Relaxed crystal structures

Ca2NiAl4Si2 (I4/mmm), relaxed in r2SCAN:
{"group": "I4/mmm", "cell": {"a": 4.121, "c": 19.726}, "sites": [["Ca", "4e", 0, 0, 0.1872], ["Ni", "2a", 0, 0, 0], ["Al", "8g", 0, 0.5, 0.0664], ["Si", "4e", 0, 0, 0.3487]]}

Y2NiSb2 (P-4m2), relaxed in r2SCAN:
{"group": "P-4m2", "cell": {"a": 4.414, "c": 6.348}, "sites": [["Ni", "1a", 0, 0, 0], ["Y", "2g", 0, 0.5, 0.2742], ["Sb", "2g", 0, 0.5, 0.7696]]}

Zr2NiSi4Te2 (I4/mmm), relaxed in r2SCAN:
{"group": "I4/mmm", "cell": {"a": 3.682, "c": 26.356}, "sites": [["Zr", "4e", 0, 0, 0.1345], ["Ni", "2b", 0, 0, 0.5], ["Si", "8g", 0, 0.5, 0.055], ["Te", "4e", 0, 0, 0.3127]]}

Th2NiSi4Te2 (I4/mmm), relaxed in r2SCAN:
{"group": "I4/mmm", "cell": {"a": 4.134, "c": 23.438}, "sites": [["Th", "4e", 0, 0, 0.1444], ["Ni", "2a", 0, 0, 0], ["Si", "8g", 0, 0.5, 0.0522], ["Te", "4e", 0, 0, 0.299]]}

Zr2NiSi4SbTe (Cmmm), relaxed in r2SCAN:
{"group": "Cmmm", "cell": {"a": 5.317, "b": 23.014, "c": 5.33}, "sites": [["Ni", "2a", 0, 0, 0], ["Ni", "2c", 0.5, 0, 0.5], ["Sb", "4i", 0, 0.2028, 0], ["Te", "4j", 0, 0.2976, 0.5], ["Zr", "4i", 0, 0.3494, 0], ["Zr", "4j", 0, 0.1504, 0.5], ["Si", "16r", 0.2497, 0.0606, 0.2494]]}

Zr2NiSi4SbTe (P4/nmm), relaxed in r2SCAN:
{"group": "P4/nmm", "origin": 2, "cell": {"a": 3.711, "c": 24.532}, "sites": [["Sb", "2c", 0.25, 0.25, 0.0389], ["Zr", "2c", 0.25, 0.25, 0.9068], ["Si", "4f", 0.75, 0.25, 0.1772], ["Ni", "2c", 0.25, 0.25, 0.2366], ["Si", "4f", 0.75, 0.25, 0.2943], ["Zr", "2c", 0.25, 0.25, 0.6202], ["Te", "2c", 0.25, 0.25, 0.4348]]}

Zr2NiAlSi3Te2 (C2221), relaxed in r2SCAN:
{"group": "C222_1", "cell": {"a": 5.368, "b": 24.075, "c": 5.37}, "sites": [["Zr", "8c", 0.2451, 0.1442, 0.493], ["Ni", "4a", 0.2366, 0, 0], ["Al", "4b", 0, 0.4439, 0.25], ["Si", "4b", 0, 0.0571, 0.25], ["Si", "4b", 0, 0.557, 0.25], ["Si", "4b", 0, 0.9416, 0.25], ["Te", "8c", 0.2458, 0.3061, 0.4945]]}

Zr2NiSi4SbTe (I4mm), relaxed in r2SCAN:
{"group": "I4mm", "cell": {"a": 3.769, "c": 22.918}, "sites": [["Ni", "2a", 0, 0, 0], ["Sb", "2a", 0, 0, 0.2013], ["Te", "2a", 0, 0, 0.7952], ["Zr", "2a", 0, 0, 0.6514], ["Zr", "2a", 0, 0, 0.3496], ["Si", "4b", 0, 0.5, 0.0611], ["Si", "4b", 0, 0.5, 0.9395]]}

Hf2NiSi4SbTe (Cmmm), relaxed in r2SCAN:
{"group": "Cmmm", "cell": {"a": 5.291, "b": 22.881, "c": 5.3}, "sites": [["Ni", "2a", 0, 0, 0], ["Ni", "2c", 0.5, 0, 0.5], ["Sb", "4i", 0, 0.202, 0], ["Te", "4j", 0, 0.2979, 0.5], ["Hf", "4i", 0, 0.3497, 0], ["Hf", "4j", 0, 0.15, 0.5], ["Si", "16r", 0.2498, 0.0613, 0.2495]]}

ScZrNiSi4Te2 (Cmmm), relaxed in r2SCAN:
{"group": "Cmmm", "cell": {"a": 5.327, "b": 24.363, "c": 5.337}, "sites": [["Ni", "2a", 0, 0, 0], ["Ni", "2c", 0.5, 0, 0.5], ["Te", "4i", 0, 0.191, 0], ["Te", "4j", 0, 0.3088, 0.5], ["Sc", "4i", 0, 0.3571, 0], ["Zr", "4j", 0, 0.1401, 0.5], ["Si", "16r", 0.2505, 0.0562, 0.2496]]}

Zr2NiSi4SbTe (P4mm), relaxed in r2SCAN:
{"group": "P4mm", "cell": {"a": 3.749, "c": 24.058}, "sites": [["Sb", "1a", 0, 0, 0.0388], ["Zr", "1b", 0.5, 0.5, 0.0922], ["Si", "2c", 0.5, 0, 0.1769], ["Ni", "1a", 0, 0, 0.2368], ["Si", "2c", 0.5, 0, 0.2912], ["Ni", "1b", 0.5, 0.5, 0.3466], ["Si", "2c", 0.5, 0, 0.4052], ["Zr", "1a", 0, 0, 0.4902], ["Te", "1b", 0.5, 0.5, 0.5454], ["Te", "1a", 0, 0, 0.6764], ["Zr", "1b", 0.5, 0.5, 0.7308], ["Si", "2c", 0.5, 0, 0.8195], ["Zr", "1a", 0, 0, 0.9067], ["Sb", "1b", 0.5, 0.5, 0.9596]]}
